Relaxed surfaces of MgSnO3 (R3c)

Miller indices refer to the conventional cell with roughly a = 5.2 Å, c = 13.9 Å. A slab's termination, or an adsorbate's site, needn't be the most stable one. Unless it was free, the lattice is the bulk crystal's, which may come from another functional.

A (0001) slab (24 Mg, 72 O and 24 Sn atoms), relaxed in r2SCAN with the first 56 atoms held:
120
Lattice="10.4767 0 0 -5.2384 9.0731 0 0 0 29.1914" pbc="T T F"
O 0.766 1.376 11.84
O 6.004 1.376 11.84
O -1.811 3.185 11.84
O 3.427 3.185 11.84
O 1.045 4.512 11.84
O 6.283 4.512 11.84
O -1.853 5.912 11.84
O 3.385 5.912 11.84
O -4.43 7.722 11.84
O 0.808 7.722 11.84
O -1.574 9.049 11.84
O 3.664 9.049 11.84
Mg 2.619 1.512 12.672
Mg 7.858 1.512 12.672
Mg 0 6.049 12.672
Mg 5.238 6.049 12.672
Sn 0 0 13.267
Sn 5.238 0 13.267
Sn -2.619 4.537 13.267
Sn 2.619 4.537 13.267
O 1.811 0.161 14.18
O 7.049 0.161 14.18
O 4.193 1.488 14.18
O 9.432 1.488 14.18
O 1.853 2.888 14.18
O 7.092 2.888 14.18
O -0.808 4.698 14.18
O 4.43 4.698 14.18
O 1.574 6.024 14.18
O 6.813 6.024 14.18
O -0.766 7.424 14.18
O 4.472 7.424 14.18
Mg 0 3.024 15.012
Mg 5.238 3.024 15.012
Mg -2.619 7.561 15.012
Mg 2.619 7.561 15.012
Sn 2.619 1.512 15.607
Sn 7.858 1.512 15.607
Sn 0 6.049 15.607
Sn 5.238 6.049 15.607
O 0.808 1.673 16.52
O 6.047 1.673 16.52
O -1.574 3 16.52
O 3.664 3 16.52
O 0.766 4.4 16.52
O 6.004 4.4 16.52
O -1.811 6.21 16.52
O 3.427 6.21 16.52
O -4.193 7.537 16.52
O 1.045 7.537 16.52
O -1.853 8.936 16.52
O 3.385 8.936 16.52
Mg 0 0 17.352
Mg 5.238 0 17.352
Mg -2.619 4.537 17.352
Mg 2.619 4.537 17.352
O 6.842 1.863 7.04
O 3.431 2.217 7.04
O 5.443 4.995 7.04
Mg 5.239 3.025 7.163
Sn 7.716 1.539 8.689
Sn 2.714 1.622 8.689
Sn 5.286 5.913 8.689
O 1.826 0.012 9.476
O 9.554 1.576 9.476
O -0.898 4.375 9.491
Sn 0 6.048 9.464
O 1.898 6.108 9.491
O 4.335 7.486 9.476
O -1 7.662 9.491
O 4.459 1.608 9.625
O 1.588 3.029 9.558
O 6.855 3.058 9.624
O 4.402 4.408 9.624
O -3.409 6.183 9.558
O 1.821 8.934 9.558
Mg 0 0 10.28
Mg 5.281 0.051 10.412
Mg 2.643 4.474 10.412
Mg 7.792 4.547 10.412
Sn -0.033 2.941 10.801
Sn -2.675 7.631 10.801
Sn 2.708 7.574 10.801
Sn 5.238 3.024 10.869
Sn 5.221 2.995 17.921
Sn -0.017 3.054 17.921
Sn -2.619 7.561 17.937
Sn 2.653 7.56 17.921
O 4.397 1.321 18.888
O -0.823 1.43 18.857
O 7.031 3.109 18.856
O 1.767 3.191 18.853
O 4.211 4.471 18.853
O -1.054 4.605 18.888
O 1.88 5.947 18.853
O 4.515 7.683 18.888
O 1.65 9.071 18.856
O -3.388 5.981 18.981
O -0.865 7.685 18.98
O -3.604 9.017 18.981
Mg 2.546 1.632 19.838
Mg 5.171 5.926 19.838
Mg 0.14 6.052 19.838
Mg 7.858 1.512 20.098
Sn 5.358 0.003 20.198
Sn 10.414 0.101 20.198
Sn 7.801 4.432 20.198
Sn 2.619 4.536 20.331
O 8.757 0.039 21.233
O 1.047 1.339 21.228
O 6.132 1.469 21.233
O 3.387 2.905 21.169
O 8.684 3.028 21.233
O 0.823 4.687 21.169
O 6.175 4.773 21.228
O 3.648 6.017 21.17
O 0.636 7.497 21.228
Mg 0.086 2.986 21.556
Mg 5.228 3.118 21.556
Mg 2.543 7.505 21.556
